Relaxed structures: amorphous SiO2/HfO2 with an oxide layer of 75% Sn and 25% Dy

Each slab has the added oxide between SiO2 below and HfO2 above. Learned potentials melted, quenched and relaxed it. DFT then relaxed only its middle, for up to 12 steps.

A slab (Dy2Hf24O111Si24Sn6), relaxed in r2SCAN:
167
Lattice="10.5 0 0 0 10.5 0 0 0 30" pbc="T T F"
O 3.78 10.468 5.485
O 1.109 0.936 5.563
O 6.567 9.819 5.744
O 9.047 0.356 5.774
O 8.426 7.992 5.902
Si 2.573 0.771 6.244
Si 8.095 9.594 6.276
Si 10.237 1.318 6.398
O 10.096 2.97 6.409
O 6.473 6.124 6.4
Si 5.128 10.182 6.409
O 3.135 2.263 6.583
O 8.878 5.301 6.647
Si 7.968 6.648 6.758
O 5.051 3.951 6.928
O 5.435 1.147 7.091
O 4.681 8.892 7.294
Si 4.541 2.48 7.379
Si 9.962 4.317 7.371
Si 5.628 5.337 7.551
O 0.673 5.413 7.65
O 2.347 10.496 7.68
O 8.275 9.634 7.888
O 10.433 0.871 7.953
O 2.32 7.533 8.069
O 4.578 6.407 8.159
O 7.896 7.128 8.327
Si 3.906 7.888 8.308
Si 0.96 6.769 8.544
O 10.276 7.886 8.532
O 6.603 4.826 8.75
Si 1.273 0.52 8.784
O 9.624 3.639 8.818
Si 8.754 8.41 8.84
O 4.354 2.448 8.985
O 1.573 2.06 9.537
O 4.136 8.471 9.778
Si 10.237 2.683 9.982
O 1.217 6.232 10.026
O 1.065 10.039 10.041
Si 3.292 1.994 10.107
O 3.472 0.422 10.256
O 9.468 1.317 10.298
O 8.551 9.159 10.264
Si 6.684 4.909 10.392
O 8.251 5.269 10.801
Si 4.286 9.627 10.893
O 6.259 3.438 10.975
O 5.523 5.917 10.956
O 5.791 10.136 11.137
O 10.435 3.631 11.223
Si 8.9 10.496 11.169
O 3.577 2.911 11.355
Si 1.43 6.599 11.593
Si 1.06 9.769 11.716
Si 9.456 4.826 11.856
O 1.342 8.186 11.863
O 2.909 6.04 11.981
O 7.802 0.635 12.137
Si 5.075 3.107 12.059
O 10.018 9.947 12.159
O 0.077 5.942 12.259
Si 4.527 5.907 12.296
O 3.688 9.167 12.272
O 1.762 0.467 12.543
Si 6.273 0.333 12.559
O 5.434 1.713 12.753
O 4.842 4.427 12.941
O 8.654 4.188 13.058
O 5.048 7.024 13.286
O 6.078 9.884 13.844
Sn 4.453 8.72 14.106
O 3.039 2.672 14.434
Sn 1.941 0.987 14.481
Sn 8.918 3.174 14.69
O 0.116 2.048 14.8
O 7.33 2.129 14.904
O 3.078 9.847 14.956
O 3.723 5.356 15.26
Si 3.622 3.748 15.506
O 9.973 4.494 15.737
O 7.286 5.339 15.784
O 5.162 7.795 15.811
O 5.185 3.543 15.963
Hf 5.448 5.797 16.242
O 1.691 0.885 16.482
Hf 6.511 2.107 16.763
O 5.011 0.49 16.939
Dy 0.658 2.876 16.927
O 2.732 3.588 16.874
Sn 8.859 5.578 17.048
Dy 6.496 9.171 17
O 7.805 0.474 17.143
O 7.889 7.495 17.259
O 8.043 3.255 17.373
Sn 3.171 0.264 17.661
O 5.005 5.687 18.325
O 10.2 6.644 18.254
O 10.295 4.318 18.376
O 5.278 2.725 18.488
O 5.001 8.61 18.541
O 2.423 9.114 18.499
O 2.414 5.613 18.624
O 10.238 1.822 18.713
O 2.634 1.856 18.822
O 10.033 9.199 18.776
Sn 8.892 0.32 18.869
Hf 3.443 3.809 18.861
O 7.895 5.463 18.965
Hf 3.392 7.332 18.997
Hf 8.664 7.614 19.195
O 7.452 9.404 19.235
Hf 8.638 3.495 19.345
O 7.646 1.662 19.659
Hf 0.699 5.547 19.896
O 1.91 3.779 20.218
Hf 6.14 5.545 20.243
Hf 5.853 2.185 20.333
O 1.905 7.349 20.337
Hf 5.84 8.947 20.332
Hf 0.907 9.124 20.311
Hf 1.042 1.903 20.375
O 7.096 7.289 20.541
O 1.984 0.213 20.686
O 5.052 0.318 20.665
O 7.101 3.845 20.678
O 4.58 3.915 20.669
O 4.567 7.237 20.691
O 9.899 0.321 20.766
O 9.962 3.827 20.807
O 9.929 7.26 20.753
O 0.572 2.058 22.412
O 5.825 2.059 22.417
O 0.575 5.555 22.41
O 5.824 5.56 22.418
O 0.574 9.056 22.412
O 5.827 9.056 22.416
O 3.299 2.061 22.614
O 8.545 2.06 22.605
O 3.297 5.562 22.612
O 8.547 5.562 22.605
O 3.297 9.063 22.614
O 8.549 9.06 22.606
Hf 4.413 0.311 22.905
Hf 9.662 0.311 22.893
Hf 4.413 3.813 22.902
Hf 9.662 3.81 22.892
Hf 4.411 7.313 22.904
Hf 9.663 7.311 22.892
Hf 1.826 2.06 23.998
Hf 7.079 2.058 24
Hf 1.825 5.558 23.998
Hf 7.08 5.561 23.999
Hf 1.824 9.059 23.999
Hf 7.081 9.057 24
O 0.533 0.31 24.367
O 2.973 0.311 24.429
O 5.787 0.309 24.374
O 8.228 0.309 24.421
O 0.532 3.811 24.366
O 2.973 3.811 24.426
O 5.785 3.813 24.375
O 8.226 3.811 24.418
O 0.531 7.31 24.367
O 2.971 7.311 24.427
O 5.785 7.315 24.374
O 8.228 7.309 24.422

A slab (Dy2Hf24O111Si24Sn6), relaxed in r2SCAN:
167
Lattice="10.5 0 0 0 10.5 0 0 0 29" pbc="T T F"
O 2.121 7.28 5.25
O 0.8 4.905 5.266
O 0.813 2.128 5.611
O 10.127 7.461 5.621
O 3.674 9.359 5.555
O 4.831 1.484 5.66
O 3.021 3.514 5.727
Si 0.868 6.426 5.834
O 6.137 9.443 5.89
Si 1.425 3.586 6.014
O 0.05 10.174 6.024
Si 4.831 10.38 6.134
Si 3.241 7.932 6.222
Si 4.372 2.923 6.415
O 5.405 4.219 6.4
O 4.287 6.705 6.406
O 6.742 6.724 6.643
Si 9.913 8.779 6.574
Si 0.687 0.964 6.761
O 8.355 8.876 6.804
Si 6.857 8.357 6.886
Si 5.452 5.758 7.013
O 2.126 0.716 7.504
O 1.055 6.288 7.452
O 1.073 3.748 7.59
O 2.691 8.242 7.739
O 4.603 10.493 7.726
O 10.264 1.556 7.985
O 4.023 2.496 7.958
O 0.096 8.623 8.037
Si 1.317 7.613 8.342
Si 3.498 0.993 8.356
O 6.269 8.581 8.372
O 5.309 5.519 8.62
Si 0.381 2.865 8.744
O 9.794 3.909 9.38
Si 6.003 7.058 9.398
O 1.438 6.948 9.777
O 3.1 0.726 9.905
O 1.486 2.72 9.95
O 7.506 7.136 10.034
O 3.142 4.761 10.552
O 5.005 6.783 10.696
O 5.772 4.205 10.784
Si 9.367 4.176 10.93
O 1.892 9.117 10.902
O 8.175 3.058 10.957
Si 1.943 3.813 11.069
Si 1.117 7.717 11.147
O 9.986 7.84 11.127
Si 4.58 5.246 11.212
Si 2.586 0.013 11.293
O 5.886 1.629 11.349
Si 8.526 7.159 11.313
Si 6.647 3.053 11.481
O 8.742 5.554 11.532
O 0.427 4.321 11.619
O 3.996 10.381 12.062
O 1.371 0.618 12.287
O 1.818 6.84 12.297
Si 5.27 0.731 12.584
O 2.399 3.309 12.554
O 7.876 8.014 12.557
O 4.505 5.098 12.828
O 9.222 10.369 12.797
O 6.5 10.24 13.036
O 6.792 3.34 13.075
O 9.466 3.114 13.279
Si 7.917 9.493 13.273
Si 0.298 10.419 13.343
O 0.635 8.884 13.674
O 4.763 1.702 13.779
Hf 0.776 3.784 13.864
Si 8.059 3.205 14.062
Sn 4.01 3.605 14.1
Sn 2.058 7.572 14.098
O 3.591 8.819 14.241
O 1.155 5.617 14.643
O 0.225 0.761 14.766
O 2.283 2.836 14.92
O 8.027 4.591 14.896
O 8.134 9.392 14.931
O 7.853 1.883 15.043
O 3.8 5.393 15.363
O 5.315 3.418 15.642
O 10.442 3.374 15.768
O 5.687 7.762 16.04
Hf 9.2 0.467 16.111
Dy 6.056 5.485 16.108
O 2.234 7.672 16.13
Sn 4.002 8.96 16.162
Sn 6.073 1.754 16.322
O 5.127 0.032 16.574
Hf 9.14 4.677 16.629
Sn 2.171 5.702 16.552
O 8.139 6.498 16.563
Sn 7.535 8.373 16.648
Hf 1.484 2.179 16.696
O 2.523 0.527 16.973
O 7.523 0.61 17.17
O 9.397 9.21 17.238
O 2.411 3.833 17.312
O 7.472 3.787 17.289
O 0.229 5.877 17.376
O 10.253 1.299 17.658
O 3.41 8.863 18.185
O 5.52 2.226 18.295
O 6.153 5.72 18.299
O 3.12 5.938 18.394
O 9.902 3.811 18.547
O 6.738 8.662 18.468
Hf 2.957 0.319 18.921
O 2.022 2.146 19.059
Hf 6.621 3.781 19.149
Dy 6.64 0.332 19.16
Hf 10.071 8.988 19.214
Hf 2.976 3.979 19.284
Hf 10.169 5.813 19.331
O 8.873 7.427 19.424
Hf 9.855 2.125 19.524
O 0.969 7.451 19.543
O 7.959 2.241 19.637
Hf 6.729 7.014 19.635
Hf 3.084 7.532 19.596
O 1.278 10.135 19.829
O 8.713 10.298 19.915
O 4.649 10.476 19.949
O 4.807 4.349 19.965
O 1.343 4.837 20.007
O 8.148 5.129 19.95
O 4.873 7.208 20.255
O 3.071 3.499 21.534
O 6.569 3.501 21.536
O 10.07 3.496 21.538
O 3.071 8.747 21.55
O 10.07 8.745 21.549
O 6.569 8.749 21.55
O 3.071 0.773 21.737
O 6.574 0.774 21.739
O 10.071 0.768 21.742
O 3.07 6.026 21.735
O 6.576 6.026 21.74
O 10.073 6.024 21.735
Hf 1.321 4.911 22.02
Hf 4.822 4.913 22.02
Hf 8.323 4.911 22.023
Hf 1.323 10.159 22.033
Hf 4.821 10.161 22.033
Hf 8.32 10.159 22.035
Hf 3.072 2.25 23.119
Hf 6.572 2.249 23.12
Hf 10.072 2.245 23.122
Hf 3.072 7.492 23.129
Hf 6.574 7.494 23.131
Hf 10.073 7.492 23.129
O 1.324 3.54 23.491
O 4.818 3.542 23.491
O 8.318 3.538 23.493
O 4.822 6.346 23.549
O 1.322 8.787 23.505
O 4.82 8.787 23.505
O 8.317 8.786 23.507
O 1.322 1.101 23.552
O 4.822 1.102 23.55
O 8.322 1.1 23.555
O 1.321 6.345 23.551
O 8.327 6.345 23.553

A slab (Dy2Hf24O111Si24Sn6), relaxed in r2SCAN:
167
Lattice="10.5 0 0 0 10.5 0 0 0 29" pbc="T T F"
O 8.537 1.519 5.096
O 7.627 9.33 5.133
O 7.318 6.586 5.198
O 9.685 7.836 5.329
O 0.241 3.421 5.439
O 8.149 4.062 5.371
O 1.026 5.926 5.603
O 5.529 4.662 5.743
Si 7.677 0.293 5.827
Si 9.214 2.897 5.755
Si 8.112 7.9 5.763
Si 7.079 5.138 5.933
O 2.837 4.144 5.99
Si 1.261 4.443 6.24
Si 0.442 7.311 6.181
O 6.146 0.677 6.261
O 1.574 8.473 6.447
Si 4.309 4.074 6.669
O 4.557 2.524 6.981
O 8.451 0.153 7.245
O 9.367 2.627 7.353
O 7.882 7.853 7.384
O 7.405 5.312 7.525
Si 5.653 1.527 7.58
O 10.353 6.924 7.632
O 3.285 7.091 7.745
Si 2.449 8.462 7.831
O 0.984 4.418 7.86
Si 8.473 1.536 8.113
O 4.376 4.827 8.104
O 7.002 2.208 8.183
O 3.362 9.729 8.178
Si 7.291 6.694 8.373
O 5.745 7.101 8.521
Si 4.351 6.326 8.679
O 5.188 0.72 8.875
O 1.499 8.324 9.117
Si 0.211 7.359 9.162
Si 0.807 4.467 9.468
Si 4.051 10.305 9.513
O 9.047 1.282 9.611
O 7.913 6.271 9.784
O 0.49 5.982 9.951
O 9.722 8.288 9.982
O 10.121 3.57 10.096
O 3.707 6.448 10.148
O 2.178 4.031 10.244
O 7.288 8.803 10.331
O 4.644 9.014 10.277
O 3.26 0.673 10.634
Si 9.244 2.399 10.783
O 7.716 3.028 11.048
Si 8.715 8.726 11.118
Si 5.924 8.671 11.164
O 5.247 2.125 11.548
Si 4.127 6.506 11.686
O 5.702 7.053 11.66
Si 2.582 4.104 11.808
Dy 7.586 5.652 11.765
O 9.158 10.029 11.886
Si 3.824 1.417 11.984
O 3.94 4.962 12.133
O 9.791 1.986 12.243
Si 6.598 2.661 12.197
O 8.586 7.587 12.336
O 2.78 2.615 12.375
O 6.126 9.632 12.379
O 1.426 4.908 12.622
O 3.36 7.527 12.654
O 9.276 4.747 12.874
O 6.517 4.069 12.991
O 4.043 0.522 13.27
O 7.231 1.707 13.404
Sn 9.03 0.571 13.539
Si 0.147 5.242 13.501
O 0.07 6.706 14.22
Si 3.41 7.918 14.249
Sn 5.614 10.159 14.193
Sn 8.777 7.975 14.344
Dy 8.173 3.656 14.449
O 7.483 6.222 14.412
O 2.406 9.129 14.521
O 7.639 9.761 14.474
O 10.143 9.611 14.562
O 4.909 8.332 14.742
O 0.316 4.407 14.949
O 9.629 1.944 15
O 2.926 6.587 15.061
O 5.068 0.724 15.77
Sn 1.151 9.604 15.937
Hf 0.748 2.651 15.99
Hf 1.367 6.015 16.032
O 1.929 1.055 16.1
Hf 6.902 6.083 16.32
O 8.346 7.732 16.29
O 2.243 4.03 16.521
O 8.173 4.437 16.497
O 5.38 4.801 16.559
O 0.629 7.782 16.559
Hf 3.843 0.767 17.227
O 2.661 9.46 17.455
O 10.457 2.9 17.801
Sn 3.827 4.456 17.763
O 2.855 6.336 17.83
O 5.63 7.015 17.769
O 0.004 9.811 17.806
O 0.113 5.872 17.9
O 4.56 2.561 17.988
Hf 9.431 7.98 17.989
O 5.041 9.799 18.081
Hf 9.091 4.461 18.331
O 8.075 6.278 18.332
Sn 3.964 8.07 18.297
O 7.303 1.239 18.859
O 2.323 1.116 18.952
O 7.931 8.785 19.03
O 2.361 4.295 19.306
Hf 6.083 2.636 19.424
Hf 1.244 9.892 19.378
Hf 1.122 2.636 19.531
O 7.501 4.159 19.471
Hf 1.384 6.214 19.502
Hf 6.417 6.222 19.5
Hf 6.497 10.013 19.46
O 5.034 4.724 19.666
O 2.434 8.074 19.659
O 10.444 7.836 19.838
O 0.018 0.967 20.044
O 10.369 4.455 20.009
O 5.242 7.94 20.002
O 5.074 1.015 20.089
O 1.066 2.737 21.614
O 6.313 2.741 21.594
O 1.064 6.241 21.617
O 6.311 6.246 21.596
O 1.065 9.743 21.616
O 6.311 9.752 21.592
O 3.784 2.744 21.798
O 9.038 2.738 21.802
O 3.782 6.245 21.794
O 9.039 6.242 21.804
O 3.782 9.745 21.796
O 9.038 9.741 21.8
Hf 4.901 0.995 22.076
Hf 10.156 0.99 22.096
Hf 4.9 4.495 22.077
Hf 10.153 4.49 22.099
Hf 4.899 7.996 22.075
Hf 10.154 7.993 22.099
Hf 2.32 2.741 23.196
Hf 7.561 2.74 23.183
Hf 2.321 6.242 23.197
Hf 7.562 6.243 23.183
Hf 2.321 9.742 23.197
Hf 7.562 9.743 23.181
O 6.269 8.002 23.546
O 1.025 0.994 23.573
O 3.47 0.991 23.614
O 6.269 0.999 23.553
O 8.711 0.989 23.615
O 1.024 4.492 23.573
O 3.468 4.494 23.611
O 6.268 4.497 23.55
O 8.708 4.489 23.614
O 1.025 7.994 23.574
O 3.469 7.992 23.613
O 8.709 7.993 23.616

A slab (Dy2Hf24O111Si24Sn6), relaxed in r2SCAN:
167
Lattice="10.5 0 0 0 10.5 0 0 0 29" pbc="T T F"
O 0.289 7.352 5.249
O 8.168 8.371 5.248
O 7.539 0.433 5.407
O 5.524 9.154 5.379
O 8.546 5.795 5.457
O 2.95 8.216 5.454
O 7.878 3.098 5.783
Si 9.219 7.242 5.782
Si 7.068 9.426 5.849
O 3.415 0.221 6.11
Si 4.06 9.236 6.109
O 9.895 1.526 6.176
O 10.325 4.081 6.154
Si 1.636 7.568 6.175
Si 8.265 1.59 6.285
O 1.94 2.366 6.303
Si 8.732 4.411 6.276
Si 0.412 2.685 6.719
O 2.099 6.208 6.948
Si 2.875 1.327 7.153
O 9.375 7.399 7.399
O 1.203 8.597 7.365
O 7.112 9.356 7.481
O 4.313 8.902 7.66
O 4.19 2.051 7.799
O 8.316 4.594 7.819
O 7.849 1.303 7.863
O 9.588 9.929 8.113
Si 10.303 8.498 8.163
O 1.874 0.763 8.343
O 0.317 2.795 8.348
O 5.764 4.244 8.348
O 3.12 4.274 8.373
Si 2.657 5.803 8.423
Si 8.041 10.284 8.449
Si 4.426 3.384 8.702
Si 7.221 4.533 8.949
O 3.954 6.67 8.879
Si 4.29 8.231 9.11
Si 0.901 1.672 9.374
O 1.425 5.886 9.462
O 7.383 5.941 9.722
O 0.055 8.119 9.705
O 7.626 3.356 9.959
O 5.639 8.387 9.969
O 3.097 8.901 9.972
O 7.63 10.036 9.987
O 10.418 0.694 10.272
O 4.615 3.049 10.278
Si 0.633 6.821 10.502
O 1.414 2.65 10.6
Si 6.85 8.924 10.893
O 9.82 6.078 11.068
Si 8.193 6.219 11.105
O 7.802 7.739 11.405
Si 7.871 3.446 11.546
Si 2.543 8.736 11.474
O 4.556 0.888 11.648
O 1.73 7.329 11.603
Si 5.022 2.449 11.718
Si 0.115 0.169 11.825
O 9.392 3.001 11.779
O 1.504 9.88 11.82
Si 0.515 2.937 11.947
O 6.625 2.575 12.137
O 7.742 4.989 12.085
O 6.304 9.559 12.292
O 3.765 8.954 12.529
O 9.432 9.859 12.517
O 1.087 4.212 12.697
Si 4.849 10.177 12.689
O 0.565 1.488 12.77
O 4.247 3.184 12.932
O 5.419 6.159 13.501
O 4.954 0.272 14.175
O 8.284 7.594 14.205
Sn 4.984 4.48 14.28
O 1.002 6.608 14.413
Sn 8.791 9.522 14.433
Sn 1.612 4.642 14.548
O 2.104 2.599 14.763
O 2.185 10.461 14.821
O 9.255 0.921 14.851
Sn 0.642 1.224 15.12
Dy 6.185 7.375 15.099
Sn 3.737 1.453 15.159
Sn 1.874 8.224 15.23
O 3.36 5.08 15.28
Dy 9.406 6.316 15.545
O 0.019 8.986 15.527
O 5.052 3.016 15.621
O 0.001 4.243 15.625
O 7.243 5.358 15.657
O 3.77 8.32 15.671
O 7.195 9.398 15.657
O 3.482 1.635 17.141
O 0.68 1.76 17.063
O 1.409 7.299 17.086
O 5.697 7.82 17.312
O 8.898 7.753 17.293
Hf 7.184 4.233 17.378
O 5.305 5.221 17.392
O 9.061 5.214 17.499
O 1.986 9.852 17.499
O 5.455 10.333 17.514
O 1.982 4.52 17.644
Hf 3.885 9.052 17.595
O 9.04 10.271 17.58
Hf 0.042 3.731 17.731
Hf 3.912 3.738 17.723
Hf 7.248 9.248 17.708
O 8.601 2.752 17.822
Hf 0.15 8.966 17.775
O 5.862 2.862 18.176
Hf 1.958 1.15 18.791
Hf 1.9 6.258 18.866
Hf 5.447 6.532 18.938
O 3.608 7.573 18.891
Hf 5.218 1.2 18.994
Hf 9.156 1.2 18.97
Hf 8.921 6.578 19.018
O 7.2 0.246 19.34
O 0.328 2.425 19.317
O 3.511 2.472 19.32
O 7.179 5.175 19.265
O 0.194 7.63 19.272
O 7.228 7.788 19.27
O 0.17 5.111 19.39
O 3.75 5.138 19.393
O 3.651 10.343 19.389
O 0.276 10.361 19.392
O 1.947 1.031 21.064
O 5.443 1.028 21.062
O 8.946 1.026 21.062
O 1.939 6.279 21.058
O 5.446 6.277 21.06
O 8.948 6.276 21.06
O 8.946 3.748 21.249
O 1.944 3.753 21.253
O 5.446 3.751 21.254
O 1.946 9.005 21.255
O 5.445 9.001 21.252
O 8.946 9 21.251
Hf 0.194 4.87 21.542
Hf 3.695 4.869 21.541
Hf 7.197 4.868 21.542
Hf 0.196 10.121 21.545
Hf 3.696 10.122 21.546
Hf 7.196 10.119 21.544
Hf 1.945 2.285 22.646
Hf 5.445 2.283 22.645
Hf 8.945 2.284 22.644
Hf 1.944 7.533 22.642
Hf 5.445 7.534 22.642
Hf 8.946 7.533 22.643
O 0.196 0.993 23.018
O 3.696 0.994 23.019
O 7.195 0.992 23.014
O 0.195 6.242 23.016
O 3.691 6.243 23.009
O 7.197 6.242 23.012
O 0.193 3.435 23.071
O 3.695 3.435 23.072
O 7.197 3.434 23.072
O 0.194 8.684 23.072
O 3.696 8.683 23.072
O 7.194 8.683 23.071

A slab (Dy2Hf24O111Si24Sn6), relaxed in r2SCAN:
167
Lattice="10.5 0 0 0 10.5 0 0 0 29" pbc="T T F"
O 8.62 4.161 5.033
O 5.714 4.137 5.226
O 0.747 5.16 5.191
O 2.702 7.331 5.319
O 5.277 7.773 5.505
O 7.341 6.293 5.642
O 3.892 2.138 5.653
Si 7.195 4.681 5.704
O 3.81 9.864 5.83
Si 10.064 4.243 5.853
O 3.202 4.806 5.941
Si 2.022 5.938 5.908
Si 4.367 3.67 6.076
Si 3.845 8.242 6.073
O 0.061 2.708 6.202
O 7.486 8.92 6.291
Si 6.628 7.547 6.359
O 9.301 0.423 6.471
Si 3.911 0.792 6.611
Si 8.727 9.537 7.122
O 7.202 4.192 7.241
O 9.757 8.275 7.204
Si 9.943 1.676 7.326
O 9.688 4.899 7.304
O 1.394 6.51 7.291
O 2.667 0.768 7.622
O 5.21 1.019 7.607
O 4.679 3.568 7.665
O 3.847 7.892 7.677
O 6.277 7.185 7.926
Si 0.535 7.675 8.011
Si 8.517 4.153 8.161
O 8.979 2.593 8.278
O 1.433 8.998 8.255
O 0.371 0.977 8.457
Si 5.148 2.332 8.594
O 8.257 10.079 8.573
Si 1.675 0.043 8.659
Si 4.896 7.31 8.784
O 6.537 2.969 9.251
O 10.473 7.027 9.361
O 4.482 5.926 9.502
O 8.645 5.005 9.578
O 4.895 8.426 9.996
O 4.568 2.075 10.111
Si 7.995 9.589 10.101
O 2.149 10.483 10.194
Si 9.872 5.834 10.252
O 7.32 8.115 10.373
O 7.02 0.181 10.788
Si 5.875 2.946 10.753
O 0.512 4.843 10.804
O 9.33 9.43 11.016
Si 4.447 5.607 11.109
Si 5.923 8.108 11.237
O 5.174 4.223 11.418
O 2.935 5.592 11.631
O 9.461 6.762 11.585
O 7.142 2.616 11.655
Si 1.702 10.18 11.718
O 5.379 6.722 11.856
O 1.034 8.677 11.918
Si 9.957 8.319 12.009
Si 1.55 4.871 12.086
O 0.664 0.797 12.207
Si 6.672 0.152 12.397
O 6.165 9.075 12.532
O 1.792 3.387 12.597
O 5.303 0.986 12.74
O 3.015 10.18 12.684
O 7.889 0.644 13.335
O 0.914 5.804 13.253
Sn 7.818 2.783 13.442
Si 4.028 0.541 13.624
O 8.025 4.865 13.563
O 9.447 8.14 13.592
Sn 1.016 1.975 13.744
Sn 9.553 6.033 13.776
O 9.671 2.812 14.102
O 3.15 1.767 14.28
O 6.338 2.699 14.705
O 4.402 10.079 14.876
O 0.71 0.378 14.979
Dy 9.353 9.858 15.489
O 1.125 3.111 15.554
O 10.014 5.554 15.694
O 7.196 9.94 15.795
O 4.335 4.434 15.904
Dy 2.315 9.721 15.977
O 3.815 7.925 16.109
Sn 5.603 8.91 16.087
Hf 2.95 2.928 16.15
Hf 9.635 3.388 16.209
O 0.505 8.341 16.152
Sn 6.155 3.697 16.333
O 8.706 1.62 16.483
O 7.909 4.477 16.795
O 6.169 7.043 16.832
O 3.141 1.103 16.897
Sn 0.417 6.647 17.116
O 2.218 5.548 17.155
Hf 4.184 6.284 17.181
O 5.967 2.324 17.749
Hf 7.428 0.683 17.84
O 8.903 9.728 17.834
O 5.667 9.835 17.913
O 10.379 3.722 17.984
O 2.638 3.149 18.134
O 5.545 4.923 18.07
O 9.224 6.891 18.245
O 2.095 9.713 18.151
Hf 7.415 5.857 18.384
Hf 2.7 1.123 18.902
O 4.047 7.408 18.907
O 1.286 6.747 19.031
O 8.145 1.862 19.244
Hf 1.957 4.713 19.19
Hf 8.929 8.643 19.483
O 0.859 1.607 19.59
Hf 5.414 3.4 19.584
O 7.074 7.415 19.551
Hf 2.121 8.459 19.646
Hf 5.51 8.746 19.604
Hf 9.808 2.763 19.715
O 4.277 1.847 19.815
O 7.285 4.563 19.945
O 3.798 4.665 20.046
O 7.313 9.876 20.018
O 0.279 9.254 20.071
O 3.743 9.771 20.122
O 0.288 4.545 20.207
O 2.089 3.337 21.731
O 5.587 3.343 21.729
O 9.096 3.337 21.731
O 2.092 8.586 21.739
O 5.591 8.591 21.736
O 9.1 8.586 21.739
O 2.088 0.614 21.934
O 5.589 0.616 21.928
O 9.092 0.613 21.933
O 2.09 5.865 21.932
O 5.592 5.869 21.924
O 9.092 5.866 21.928
Hf 0.341 4.752 22.216
Hf 3.841 4.754 22.212
Hf 7.341 4.756 22.212
Hf 0.341 10.001 22.225
Hf 3.838 10.003 22.221
Hf 7.339 10.004 22.22
Hf 2.088 2.092 23.319
Hf 5.588 2.092 23.313
Hf 9.09 2.09 23.317
Hf 2.092 7.338 23.323
Hf 5.593 7.339 23.318
Hf 9.094 7.337 23.322
O 0.338 0.944 23.747
O 3.839 0.946 23.743
O 7.337 0.946 23.741
O 0.339 3.386 23.692
O 3.838 3.387 23.687
O 7.337 3.386 23.683
O 0.341 6.191 23.744
O 3.845 6.192 23.74
O 7.341 6.193 23.739
O 0.344 8.633 23.701
O 3.84 8.635 23.695
O 7.343 8.635 23.692
